Relaxed structures: amorphous Si61B30Zr9 oxide

A learned potential made each cell by melting and quenching, and DFT then relaxed it at 0 K.

A cell of the glass, with its volume free (B10O63Si21Zr3), relaxed in r2SCAN+rVV10:
97
Lattice="11.24 0 0 0 11.24 0 0 0 11.24" pbc="T T T"
O 10.526 5.759 0.381
O 6.184 2.654 0.65
Si 6.73 4.19 0.717
O 8.336 4.233 0.676
O 8.677 9.795 0.903
B 10.174 6.885 1.056
O 8.855 7.196 1.233
Si 4.921 8.328 1.159
O 4.364 6.816 1.412
O 6.526 8.332 1.364
O 11.182 7.67 1.639
O 0.075 1.413 1.714
Si 8.077 8.53 1.714
O 6.163 4.912 2.023
O 4.277 9.34 2.262
Si 4.874 5.746 2.499
O 11.153 3.545 2.679
B 0.024 2.177 2.834
B 0.283 7.165 2.85
O 3.698 4.715 2.939
O 10.753 6.105 3.278
O 8.281 8.816 3.29
O 1.308 7.648 3.624
Si 11.223 4.674 3.838
O 5.338 6.571 3.825
O 7.58 0.037 4.047
O 5.241 0.574 3.984
B 6.57 0.968 4.073
O 0.094 1.635 4.082
Zr 4.412 9.998 4.147
O 6.897 2.294 4.224
Si 3.031 4.406 4.397
O 1.498 4.874 4.352
Si 7.618 9.698 4.469
O 6.079 9.246 4.725
O 3.059 2.85 4.78
O 6.402 4.469 5.038
O 2.368 9.479 5.034
O 10.246 4.285 5.057
Si 1.261 8.247 5.125
B 6.299 3.107 5.16
Si 5.438 5.759 5.232
O 11.012 8.813 5.347
O 3.904 5.242 5.518
Si 0.224 1.185 5.615
O 1.749 0.596 5.789
O 8.501 9.492 5.805
O 10.38 0.051 5.936
B 2.439 10.548 6.142
O 3.855 10.892 6.066
Zr 3.809 1.701 6.204
O 5.59 2.529 6.177
Si 10.036 9.753 6.235
O 6.017 6.823 6.288
O 1.631 7.243 6.357
O 11.132 2.414 6.64
Si 10.651 3.968 6.588
O 0.703 4.839 7.005
O 1.888 10.059 7.332
O 9.439 4.441 7.531
Si 1.12 6.273 7.582
Si 6.731 6.621 7.722
O 8.358 6.64 7.694
O 10.256 9.446 7.793
O 3.202 1.976 8.042
O 6.558 5.036 8.053
B 8.94 5.493 8.269
O 11.081 6.989 8.3
B 2.271 9.246 8.348
O 3.53 8.727 8.444
O 2.222 5.957 8.708
O 5.949 7.58 8.77
O 4.212 4.805 8.888
Si 10.978 8.508 8.89
O 5.573 10.202 8.966
B 2.883 4.835 9.127
Si 5.712 4.376 9.226
O 1.281 8.9 9.238
O 6.016 2.787 9.255
Si 4.915 8.741 9.255
Si 2.787 2.187 9.588
O 8.918 5.394 9.624
O 2.294 3.759 9.738
O 7.802 9.95 9.664
B 6.638 10.652 9.694
O 1.535 1.3 10.067
O 10.061 8.674 10.21
O 9.93 0.104 10.42
O 6.5 0.515 10.487
O 4.035 1.775 10.568
Si 5.653 1.881 10.564
O 10.371 3.326 10.559
Si 9.13 9.966 10.603
O 6.108 4.978 10.674
O 4.624 8.671 10.848
Si 9.547 4.663 10.92
Zr 11.083 1.563 11.008

A cell of the glass, with its volume free (B10O63Si21Zr3), relaxed in r2SCAN+rVV10:
97
Lattice="11.2052 0 0 0 11.2052 0 0 0 11.2052" pbc="T T T"
O 11.082 4.964 0.082
O 5.937 6.021 0.158
Si 9.831 9.032 0.201
Si 1.385 4.412 0.419
O 8.47 5.354 0.355
O 10.152 7.444 0.372
O 8.333 9.394 0.725
Si 9.979 5.901 0.783
O 9.334 2.92 1.128
O 10.885 9.872 1.089
O 10.662 1.016 1.248
Si 7.122 5.887 1.212
O 3.711 7.501 1.152
O 2.592 1.055 1.367
O 5.812 9.109 1.631
B 10.846 11.013 1.841
B 10.161 2.151 1.855
Si 7.382 8.848 1.924
O 1.634 4.321 2.041
O 7.588 7.239 1.958
Si 4.443 8.432 2.226
O 6.784 4.827 2.367
O 10.163 5.845 2.398
O 3.503 9.65 2.703
Zr 3.453 0.359 2.971
B 10.93 6.808 3.03
O 10.504 2.481 3.158
O 1.053 6.611 3.241
O 10.939 10.937 3.195
O 7.766 9.535 3.336
Si 1.885 5.213 3.372
O 3.441 5.626 3.46
O 4.836 7.547 3.55
O 10.365 7.965 3.465
O 5.166 1.083 3.664
O 8.37 3.3 3.729
Si 7.131 4.313 3.861
B 9.695 3.186 4.018
B 4.118 6.572 4.182
O 2.045 0.641 4.269
O 5.806 3.546 4.373
Si 0.628 11.134 4.517
O 1.421 4.517 4.754
Si 5.624 2.022 4.885
O 7.475 5.495 4.894
Si 10.787 8.623 4.902
Si 7.93 9.402 4.944
O 0.87 9.588 4.986
O 10.174 3.726 5.178
O 7.325 8.001 5.436
O 9.491 9.468 5.366
O 4.071 6.53 5.545
O 11.029 0.734 5.665
O 7.017 1.701 5.651
O 7.185 10.58 5.732
Si 0.373 4.087 5.913
O 11.072 7.392 5.877
O 4.474 1.941 6.031
Si 7.503 6.551 6.105
B 7.473 0.59 6.294
O 0.985 2.832 6.718
Si 0.462 1.341 7.03
O 8.861 6.419 6.968
Si 4.674 6.911 6.977
O 0.045 5.19 7.067
O 6.208 6.375 7.082
Si 10.468 6.604 7.141
B 4.504 2.603 7.209
O 3.877 3.842 7.257
O 4.434 8.46 7.354
O 1.709 0.449 7.53
O 8.163 0.699 7.452
O 3.861 6.05 8.147
O 10.565 1.309 8.193
O 5.188 2.146 8.307
B 4.045 4.7 8.285
Si 9.007 1.555 8.531
O 10.766 7.466 8.476
B 4.066 8.928 8.611
O 8.724 3.173 8.701
O 0.943 9.394 8.714
O 3.444 10.14 8.707
Si 1.934 10.685 8.809
B 10.989 8.724 8.995
O 4.493 4.323 9.532
O 4.309 8.176 9.705
Si 4.991 2.753 9.818
O 10.054 9.294 9.827
O 8.646 1.138 10.069
O 1.726 0.364 10.156
O 3.817 1.933 10.501
O 6.292 2.856 10.727
Zr 8.27 2.998 10.657
Zr 4.107 6.498 10.721
O 2.446 5.397 10.939
O 1.441 2.899 11.034
Si 2.346 1.552 11.065

A cell of the glass, with its volume free (B12O66Si21Zr3), relaxed in r2SCAN+rVV10:
102
Lattice="11.2521 0 0 0 11.2521 0 0 0 11.2521" pbc="T T T"
O 11.14 7.946 0.076
Zr 3.2 3.509 0.166
O 8.39 1.703 0.357
O 8.895 8.562 0.37
O 6.241 8.777 0.62
O 2.702 0.784 0.711
B 10.218 8.723 0.703
O 3.311 5.341 0.826
Si 7.921 5.095 0.929
O 4.847 2.691 1.158
Si 7.597 8.163 1.24
O 2.23 7.734 1.325
O 7.511 6.567 1.356
O 6.741 4.143 1.496
B 8.257 2.021 1.63
B 6.026 3.012 1.594
O 9.335 4.68 1.632
O 10.572 9.669 1.618
O 2.014 2.877 2.047
Si 2.849 6.384 1.986
Si 2.023 1.248 2.113
O 6.917 1.961 2.244
O 0.53 0.599 2.374
O 9.239 2.457 2.443
B 9.778 3.722 2.486
O 7.761 8.729 2.743
O 1.783 5.625 2.899
O 4.113 6.89 2.894
Si 11.197 10.412 2.896
O 6.563 11.044 2.967
O 3.044 0.694 3.251
B 6.733 1.044 3.378
O 10.674 3.987 3.513
O 1.195 9.628 3.546
Si 6.821 9.605 3.713
Zr 1.805 3.983 4.035
O 5.399 8.942 3.957
O 10.028 10.455 4.032
Si 4.371 7.72 4.242
B 2.533 0.902 4.536
O 9.721 5.921 4.537
O 6.919 1.448 4.637
O 3.606 4.339 4.733
B 10.135 4.63 4.662
O 1.925 2.065 4.81
O 5.738 3.432 4.923
O 3.042 8.387 4.852
Si 1.996 9.598 4.953
O 7.645 9.89 5.059
O 7.383 6.802 5.296
Si 9.25 9.851 5.335
O 5.037 6.808 5.408
O 2.602 11.05 5.362
B 6.546 2.49 5.473
B 4.599 3.954 5.545
O 0.969 4.975 5.582
O 9.798 3.82 5.711
Si 8.957 6.778 5.704
O 9.556 8.281 5.706
B 6.24 7.026 6.01
O 0.939 9.286 6.133
O 9.559 10.807 6.586
O 6.945 2.459 6.764
O 4.579 3.936 6.917
Si 1.082 5.428 7.125
O 9.11 5.904 7.085
Si 9.772 4.4 7.247
O 0.599 6.959 7.29
O 6.326 7.507 7.276
Si 1.04 8.481 7.529
O 2.521 5.248 7.83
O 2.54 2.601 7.857
O 11.226 4.524 7.915
O 2.618 8.466 7.979
O 8.965 3.333 8.131
Si 3.456 3.929 8.095
Si 7.371 3.068 8.193
Zr 10.387 10.987 8.335
O 0.336 1.252 8.49
O 6.747 4.524 8.572
O 0.078 9.272 8.563
Si 5.84 7.625 8.796
Si 1.753 1.808 9.034
B 3.028 7.676 9.018
O 4.311 7.241 9.11
O 7.072 1.977 9.339
O 6.115 9.147 9.285
O 2.643 0.468 9.418
O 8.945 0.07 9.64
O 4.043 3.89 9.602
B 7.152 5.334 9.6
O 6.757 6.627 9.689
O 2.116 7.371 10
Si 7.76 0.895 10.317
O 1.655 2.764 10.34
O 7.984 4.841 10.588
Si 5.793 9.823 10.723
Si 2.823 10.915 10.801
O 4.228 10.132 10.856
O 6.607 11.199 10.899
O 1.676 9.805 11.027
Si 1.49 8.203 11.234

A cell of the glass, with its volume free (B10O65Si22Zr3), relaxed in r2SCAN+rVV10:
100
Lattice="11.2563 0 0 0 11.2563 0 0 0 11.2563" pbc="T T T"
O 8.11 6.595 0.07
O 8.474 2.205 0.31
O 4.298 0.034 0.532
B 5.685 11.068 0.576
O 4.315 8.735 0.759
O 0.161 0.328 0.875
O 4.614 5.644 0.937
O 1.249 4.829 1.036
Si 0.657 10.07 1.022
Si 0.573 1.836 1.207
O 8.85 4.589 1.489
Si 3.713 10.083 1.498
O 6.408 0.354 1.602
Si 9.015 2.986 1.614
Si 8.193 6.068 1.605
O 0.349 6.884 1.666
O 2.132 10.016 1.706
O 10.579 2.647 1.816
B 1.206 5.859 1.912
O 10.787 9.309 1.891
O 1.799 1.885 2.255
O 6.745 6.053 2.301
Si 5.226 5.528 2.43
O 9.115 7.152 2.371
Si 10.577 7.821 2.477
O 5.248 3.972 2.901
O 4.477 10.367 2.916
O 8.245 2.471 2.957
O 1.961 5.856 3.037
Si 5.645 0.267 3.056
B 4.458 2.937 3.318
O 4.946 1.665 3.395
B 2.064 2.347 3.507
O 4.419 6.469 3.481
O 3.154 3.154 3.683
Si 2.915 6.62 4.089
O 10.877 7.883 4.069
O 6.678 11.076 4.204
O 8.5 4.775 4.285
O 2.507 8.188 4.289
Si 8.187 3.19 4.398
O 8.686 9.305 4.496
O 1.245 2.021 4.552
O 1.588 10.712 4.958
O 6.786 2.87 5.103
Si 9.827 8.395 5.204
Si 7.605 10.255 5.245
Si 2.363 9.354 5.417
O 9.361 2.776 5.48
O 2.786 5.874 5.514
Si 1.347 0.89 5.709
O 0.339 4.833 5.871
Zr 9.634 5.158 5.876
O 3.845 9.76 5.893
O 9.297 7.082 5.971
O 4.683 2.828 6.056
O 8.389 0.07 6.171
B 6.012 2.558 6.157
O 6.731 9.31 6.219
O 10.601 9.323 6.267
Si 1.781 5.127 6.537
O 2.648 1.209 6.639
O 0.033 0.939 6.654
O 1.603 8.823 6.773
Zr 9.422 1.456 6.999
Si 3.463 2.525 7.103
O 2.491 3.793 7.114
B 0.306 8.968 7.175
O 6.547 1.961 7.291
Zr 5.12 9.408 7.284
O 8.577 4.516 7.424
O 1.501 6.127 7.792
O 4.686 7.665 8.111
O 5.339 11.059 8.35
O 4.223 2.203 8.513
O 11.165 8.8 8.457
Si 5.625 1.368 8.56
O 6.665 6.021 8.606
Si 8.011 5.151 8.794
O 8.999 1.781 8.937
B 1.327 5.908 9.118
O 9.208 6.151 9.296
Si 5.378 6.761 9.25
O 1.329 4.638 9.616
O 7.707 3.953 9.827
O 4.375 5.623 9.831
O 6.508 1.616 9.897
Si 0.159 8.256 9.944
Si 7.968 2.365 10.041
O 1.117 6.959 9.965
B 9.103 6.899 10.44
O 5.828 7.793 10.41
O 9.989 7.907 10.656
O 0.83 9.423 10.814
Si 1.769 3.983 11.022
O 1.093 2.526 11.092
O 3.381 3.928 11.119
B 4.155 5.058 11.059
O 6.171 9.988 11.126
B 5.426 8.824 11.184

A cell of the glass, with its volume free (B10O65Si21Zr4), relaxed in r2SCAN+rVV10:
100
Lattice="11.2754 0 0 0 11.2754 0 0 0 11.2754" pbc="T T T"
O 0.559 4.809 0.077
Si 7.668 4.41 0.339
O 5.943 1.734 0.509
Si 7.625 7.468 0.819
O 9.302 10.578 0.853
O 7.45 5.873 0.996
O 0.755 7.377 0.993
Si 4.952 0.549 1.058
O 3.475 6.048 1.128
O 6.246 8.227 1.189
O 1.786 2.745 1.315
O 8.232 3.33 1.404
O 8.786 8.113 1.751
O 5.827 10.75 1.9
O 3.871 1.244 2.011
Si 9.421 9.579 2.123
Si 5.7 9.199 2.382
Si 2.898 2.441 2.461
Si 0.476 7.86 2.493
O 10.968 9.255 2.478
O 3.753 3.83 2.639
Si 3.172 5.334 2.555
B 7.967 3.124 2.72
O 4.143 8.887 2.699
O 1.578 5.209 2.886
O 7.02 3.927 3.312
O 10.999 6.641 3.287
O 8.654 2.168 3.423
O 1.814 8.105 3.361
O 8.778 10.282 3.392
O 3.815 6.377 3.611
Si 3.369 7.95 3.745
O 2.18 1.948 3.808
B 0.668 5.749 3.759
O 6.479 8.965 3.764
B 2.462 1.121 4.868
Si 6.807 4.165 4.901
Zr 7.606 10.047 4.973
Si 8.82 2.036 5.051
O 0.801 5.559 5.103
O 5.239 4.063 5.232
O 3.751 0.961 5.306
O 7.333 5.628 5.342
O 3.546 8.29 5.323
O 1.437 0.466 5.47
O 8.757 0.474 5.585
O 10.319 2.349 5.554
O 7.651 2.993 5.661
O 6.075 11.08 5.725
B 4.183 4.663 5.816
O 3.044 3.916 6.01
B 0.617 6.551 6.028
O 8.417 8.414 6.012
O 10.637 7.089 6.243
Zr 10.939 0.551 6.272
O 4.194 5.939 6.289
Si 4.84 0.556 6.426
Si 3.29 7.259 6.563
O 1.683 7.022 6.725
O 10.614 9.821 6.657
Si 9.891 8.441 6.763
Zr 7.826 6.442 7.03
O 5.322 1.927 7.213
B 2.743 3.476 7.252
O 1.472 3.153 7.536
O 4.293 10.955 7.693
O 8.343 4.812 7.935
O 6.265 6.931 8.009
O 3.792 7.842 7.966
O 11.247 1.118 8.116
O 3.727 3.376 8.229
O 9.278 7.884 8.215
B 4.788 2.536 8.306
Si 0.445 2.56 8.637
O 10.514 3.622 8.694
Si 5.055 7.497 8.927
O 8.203 2.316 8.991
Si 8.95 3.769 9.011
O 7.218 0.145 9.221
B 8.25 1.012 9.446
Zr 5.333 10.815 9.369
O 5.25 2.152 9.568
O 5.522 8.875 9.594
Si 9.536 8.026 9.836
O 4.654 6.338 10.007
O 1.116 2.482 10.104
O 10.671 6.924 10.136
O 9.987 9.55 10.096
O 9.333 0.58 10.166
O 2.066 6.566 10.2
O 8.782 4.482 10.456
O 8.124 7.706 10.55
O 3.046 4.186 10.732
B 5.805 2.619 10.751
Si 3.372 5.786 10.804
B 9.535 10.656 10.795
O 6.291 3.885 10.887
Si 0.657 6.401 10.996
O 4.31 11.12 11.037
Si 1.605 3.547 11.204
